Relaxed surfaces of Fe5Ni7 (P4/mmm)

Miller indices refer to the conventional cell with roughly a = 3.5 Å, c = 10.6 Å. A slab's termination, or an adsorbate's site, needn't be the most stable one. Unless it was free, the lattice is the bulk crystal's, which may come from another functional.

A (113) slab with H added as an adsorbate (Fe20HNi28, net moment 78.9 μB), relaxed in r2SCAN with the first 24 atoms held:
49
Lattice="4.9997 0 0 2.4999 12.9969 0 0 0 20.3057" pbc="T T F"
Fe 2.5 2.93 5.816
Fe 5 7.275 5.834
Ni 1.231 0.739 5.907
Ni 3.769 0.739 5.907
Fe 5 2.946 5.85
Ni 1.253 5.087 5.856
Ni 3.747 5.087 5.856
Fe 2.5 7.271 5.867
Ni 3.73 9.435 5.897
Ni 6.27 9.435 5.897
Ni 2.5 11.57 5.899
Fe 5 11.601 5.888
Fe 2.5 1.419 7.897
Fe 5 1.423 7.933
Ni 1.255 3.58 7.851
Ni 3.745 3.58 7.851
Fe 2.5 5.765 7.87
Fe 5 5.768 7.855
Ni 3.752 7.962 7.884
Ni 6.247 7.962 7.884
Fe 2.5 10.108 7.877
Ni 5 10.106 7.876
Ni 3.752 12.239 7.89
Ni 6.247 12.239 7.89
Fe 2.497 0.012 9.94
Ni 1.253 2.19 9.941
Fe 2.499 4.356 9.912
Fe 5 4.351 9.881
Ni 3.745 6.536 9.914
Ni 6.25 6.535 9.913
Ni 2.498 8.67 9.928
Fe 4.999 8.667 9.926
Ni 3.744 10.812 9.916
Ni 6.25 10.812 9.915
Fe 0.002 0.007 9.954
Ni 3.745 2.2 9.963
Ni 3.746 0.677 11.942
Ni 3.766 5.049 11.895
Ni 1.231 5.065 11.894
Fe 2.499 7.184 11.917
Ni 4.998 7.214 11.905
Ni 3.767 9.343 11.904
Ni 6.23 9.345 11.902
Fe 4.994 11.507 11.929
Ni 1.252 0.695 11.984
Fe 4.999 2.85 11.971
Fe 2.493 2.865 11.99
Fe 2.504 11.505 11.963
H 1.24 2.025 13.016

A (113) slab with H added as an adsorbate (Fe20HNi28, net moment 78.9 μB), relaxed in r2SCAN with the first 24 atoms held:
49
Lattice="4.9997 0 0 2.4999 12.9969 0 0 0 20.3057" pbc="T T F"
Fe 2.5 2.93 5.816
Fe 5 7.275 5.834
Ni 1.231 0.739 5.907
Ni 3.769 0.739 5.907
Fe 5 2.946 5.85
Ni 1.253 5.087 5.856
Ni 3.747 5.087 5.856
Fe 2.5 7.271 5.867
Ni 3.73 9.435 5.897
Ni 6.27 9.435 5.897
Ni 2.5 11.57 5.899
Fe 5 11.601 5.888
Fe 2.5 1.419 7.897
Fe 5 1.423 7.933
Ni 1.255 3.58 7.851
Ni 3.745 3.58 7.851
Fe 2.5 5.765 7.87
Fe 5 5.768 7.855
Ni 3.752 7.962 7.884
Ni 6.247 7.962 7.884
Fe 2.5 10.108 7.877
Ni 5 10.106 7.876
Ni 3.752 12.239 7.89
Ni 6.247 12.239 7.89
Fe 2.498 0.014 9.931
Fe 4.997 0.013 9.941
Fe 2.497 4.36 9.908
Fe 4.998 4.356 9.872
Ni 3.745 6.539 9.914
Ni 6.251 6.536 9.911
Ni 2.497 8.671 9.927
Fe 4.998 8.67 9.926
Ni 3.746 10.811 9.913
Ni 6.249 10.823 9.94
Ni 1.252 2.185 9.966
Ni 3.742 2.197 9.95
Ni 3.744 0.71 11.934
Fe 4.998 2.851 11.948
Ni 1.229 5.047 11.897
Ni 3.767 5.046 11.895
Fe 2.499 7.177 11.916
Ni 5.002 7.208 11.901
Ni 3.766 9.331 11.901
Ni 6.225 9.341 11.907
Ni 1.247 0.701 11.981
Fe 2.496 2.866 11.983
Fe 2.492 11.497 11.975
Fe 4.999 11.5 11.959
H 3.745 12.361 12.984

A (113) slab with H added as an adsorbate (Fe20HNi28, net moment 78.8 μB), relaxed in r2SCAN with the first 24 atoms held:
49
Lattice="4.9997 0 0 2.4999 12.9969 0 0 0 20.3057" pbc="T T F"
Fe 2.5 2.93 5.816
Fe 5 7.275 5.834
Ni 1.231 0.739 5.907
Ni 3.769 0.739 5.907
Fe 5 2.946 5.85
Ni 1.253 5.087 5.856
Ni 3.747 5.087 5.856
Fe 2.5 7.271 5.867
Ni 3.73 9.435 5.897
Ni 6.27 9.435 5.897
Ni 2.5 11.57 5.899
Fe 5 11.601 5.888
Fe 2.5 1.419 7.897
Fe 5 1.423 7.933
Ni 1.255 3.58 7.851
Ni 3.745 3.58 7.851
Fe 2.5 5.765 7.87
Fe 5 5.768 7.855
Ni 3.752 7.962 7.884
Ni 6.247 7.962 7.884
Fe 2.5 10.108 7.877
Ni 5 10.106 7.876
Ni 3.752 12.239 7.89
Ni 6.247 12.239 7.89
Fe 2.499 0.016 9.934
Fe 4.999 0.012 9.95
Fe 2.5 4.362 9.906
Fe 5.001 4.358 9.872
Ni 3.752 6.545 9.934
Ni 6.25 6.537 9.905
Ni 2.5 8.674 9.923
Fe 4.997 8.667 9.921
Ni 3.747 10.812 9.922
Ni 6.251 10.807 9.932
Ni 1.255 2.198 9.951
Ni 3.745 2.197 9.952
Ni 1.251 0.703 11.95
Ni 3.746 0.695 11.949
Ni 1.23 5.017 11.892
Ni 3.769 5.035 11.896
Fe 2.502 7.157 11.922
Ni 4.991 7.2 11.932
Ni 3.776 9.358 11.899
Ni 6.239 9.351 11.931
Fe 5 11.522 11.93
Fe 2.5 2.849 11.982
Fe 4.998 2.832 11.955
Fe 2.499 11.517 11.964
H 6.107 7.971 12.907

A (113) slab with CO added as an adsorbate (CFe20Ni28O, net moment 78.1 μB), relaxed in r2SCAN with the first 24 atoms held:
50
Lattice="4.9997 0 0 2.4999 12.9969 0 0 0 20.3057" pbc="T T F"
Fe 2.5 2.93 5.816
Fe 5 7.275 5.834
Ni 1.231 0.739 5.907
Ni 3.769 0.739 5.907
Fe 5 2.946 5.85
Ni 1.253 5.087 5.856
Ni 3.747 5.087 5.856
Fe 2.5 7.271 5.867
Ni 3.73 9.435 5.897
Ni 6.27 9.435 5.897
Ni 2.5 11.57 5.899
Fe 5 11.601 5.888
Fe 2.5 1.419 7.897
Fe 5 1.423 7.933
Ni 1.255 3.58 7.851
Ni 3.745 3.58 7.851
Fe 2.5 5.765 7.87
Fe 5 5.768 7.855
Ni 3.752 7.962 7.884
Ni 6.247 7.962 7.884
Fe 2.5 10.108 7.877
Ni 5 10.106 7.876
Ni 3.752 12.239 7.89
Ni 6.247 12.239 7.89
Fe 2.493 0.017 9.942
Fe 5 0.012 9.935
Ni 3.743 2.192 9.949
Fe 2.498 4.359 9.905
Fe 4.996 4.358 9.87
Ni 3.745 6.539 9.912
Ni 6.252 6.534 9.911
Ni 2.496 8.669 9.925
Fe 4.998 8.667 9.927
Ni 3.747 10.814 9.917
Ni 6.247 10.824 9.938
Ni 1.249 2.194 9.955
Ni 3.748 0.681 11.94
Fe 5.001 2.846 11.947
Ni 1.231 5.037 11.893
Ni 3.765 5.036 11.891
Fe 2.5 7.165 11.916
Ni 5.005 7.194 11.901
Ni 3.764 9.306 11.895
Ni 6.23 9.329 11.906
Ni 1.249 0.694 12.013
Fe 2.497 2.847 11.975
Fe 2.508 11.484 12.003
Fe 4.989 11.464 11.957
C 3.447 12.457 13.423
O 3.62 12.461 14.585

A (113) slab with CO added as an adsorbate (CFe20Ni28O, net moment 78.2 μB), relaxed in r2SCAN with the first 24 atoms held:
50
Lattice="4.9997 0 0 2.4999 12.9969 0 0 0 20.3057" pbc="T T F"
Fe 2.5 2.93 5.816
Fe 5 7.275 5.834
Ni 1.231 0.739 5.907
Ni 3.769 0.739 5.907
Fe 5 2.946 5.85
Ni 1.253 5.087 5.856
Ni 3.747 5.087 5.856
Fe 2.5 7.271 5.867
Ni 3.73 9.435 5.897
Ni 6.27 9.435 5.897
Ni 2.5 11.57 5.899
Fe 5 11.601 5.888
Fe 2.5 1.419 7.897
Fe 5 1.423 7.933
Ni 1.255 3.58 7.851
Ni 3.745 3.58 7.851
Fe 2.5 5.765 7.87
Fe 5 5.768 7.855
Ni 3.752 7.962 7.884
Ni 6.247 7.962 7.884
Fe 2.5 10.108 7.877
Ni 5 10.106 7.876
Ni 3.752 12.239 7.89
Ni 6.247 12.239 7.89
Ni 3.746 2.188 9.948
Fe 2.502 4.357 9.904
Fe 5.002 4.353 9.871
Ni 3.748 6.532 9.908
Ni 6.254 6.538 9.906
Ni 2.494 8.668 9.926
Fe 4.997 8.667 9.932
Ni 3.746 10.809 9.923
Ni 6.249 10.803 9.908
Ni 1.255 2.189 9.952
Fe 4.996 12.994 9.961
Fe 7.495 12.986 9.978
Ni 3.76 0.739 11.95
Ni 1.237 5.047 11.892
Ni 3.774 5.048 11.89
Fe 2.502 7.17 11.903
Ni 4.996 7.206 11.893
Ni 3.78 9.337 11.9
Fe 5.031 11.539 11.949
Ni 1.264 0.714 11.954
Fe 2.507 2.872 11.982
Fe 5.008 2.856 11.955
Ni 6.261 9.339 11.972
Fe 2.495 11.543 11.993
C 6.455 10.538 13.404
O 6.398 10.549 14.575
